Relaxed surfaces of BP (F-43m)

Miller indices refer to the conventional cell with roughly a = 4.5 Å. A slab's termination, or an adsorbate's site, needn't be the most stable one. Unless it was free, the lattice is the bulk crystal's, which may come from another functional.

A (110) slab (5 B and 5 P atoms), relaxed in RPBE:
10
Lattice="3.2352 0 0 0 4.5753 0 0 0 20.1105" pbc="T T F"
P 1.618 1.144 6.678
B 0 0.204 7.173
B 1.618 2.226 8.423
P 0 3.343 8.431
P 1.618 1.088 10.055
B 0 4.523 10.055
B 1.618 2.226 11.688
P 0 3.343 11.68
B 0 0.204 12.937
P 1.618 1.144 13.432

A (110) slab with H added as an adsorbate (10 B, 1 H and 10 P atoms, net moment 1 μB), relaxed in RPBE with the first 12 atoms held:
21
Lattice="3.2352 4.5753 0 -3.2352 4.5753 0 0 0 20.1105" pbc="T T F"
P -1.618 5.719 5.428
P 1.618 5.719 5.428
B 0 0.204 5.923
B 0 4.779 5.923
P 0 3.343 7.181
B -1.618 6.802 7.173
B 1.618 6.802 7.173
P 0 7.918 7.181
B 0 4.523 8.805
P -1.618 5.663 8.805
P 1.618 5.663 8.805
B 0 9.098 8.805
P 0 3.324 10.431
B -1.601 6.803 10.437
B 1.602 6.802 10.438
P 0.001 7.963 10.418
B 0.002 4.758 11.71
B -0.002 9.093 12.045
P -1.632 5.647 12.061
P 1.632 5.652 12.069
H -0.001 8.361 13.007

A (110) slab with H added as an adsorbate (10 B, 1 H and 10 P atoms, net moment 1 μB), relaxed in RPBE with the first 12 atoms held:
21
Lattice="3.2352 4.5753 0 -3.2352 4.5753 0 0 0 20.1105" pbc="T T F"
P -1.618 5.719 5.428
P 1.618 5.719 5.428
B 0 0.204 5.923
B 0 4.779 5.923
P 0 3.343 7.181
B -1.618 6.802 7.173
B 1.618 6.802 7.173
P 0 7.918 7.181
B 0 4.523 8.805
P -1.618 5.663 8.805
P 1.618 5.663 8.805
B 0 9.098 8.805
P -0.005 3.362 10.436
B -1.617 6.834 10.408
P 0.006 7.938 10.436
B 1.617 6.788 10.457
B -0.056 0.133 11.791
B 0.057 4.71 11.789
P -1.618 5.623 11.996
P 1.618 5.696 12.26
H -1.616 6.451 13.152

A (110) slab (10 B and 10 P atoms), relaxed in RPBE with the first 12 atoms held:
20
Lattice="3.2352 4.5753 0 -3.2352 4.5753 0 0 0 20.1105" pbc="T T F"
P -1.618 5.719 5.428
P 1.618 5.719 5.428
B 0 0.204 5.923
B 0 4.779 5.923
P 0 3.343 7.181
B -1.618 6.802 7.173
B 1.618 6.802 7.173
P 0 7.918 7.181
B 0 4.523 8.805
P -1.618 5.663 8.805
P 1.618 5.663 8.805
B 0 9.098 8.805
P 0 3.344 10.431
B -1.618 6.802 10.438
B 1.618 6.802 10.438
P 0 7.919 10.431
B 0 0.206 11.688
B 0 4.782 11.687
P -1.618 5.723 12.185
P 1.617 5.723 12.185
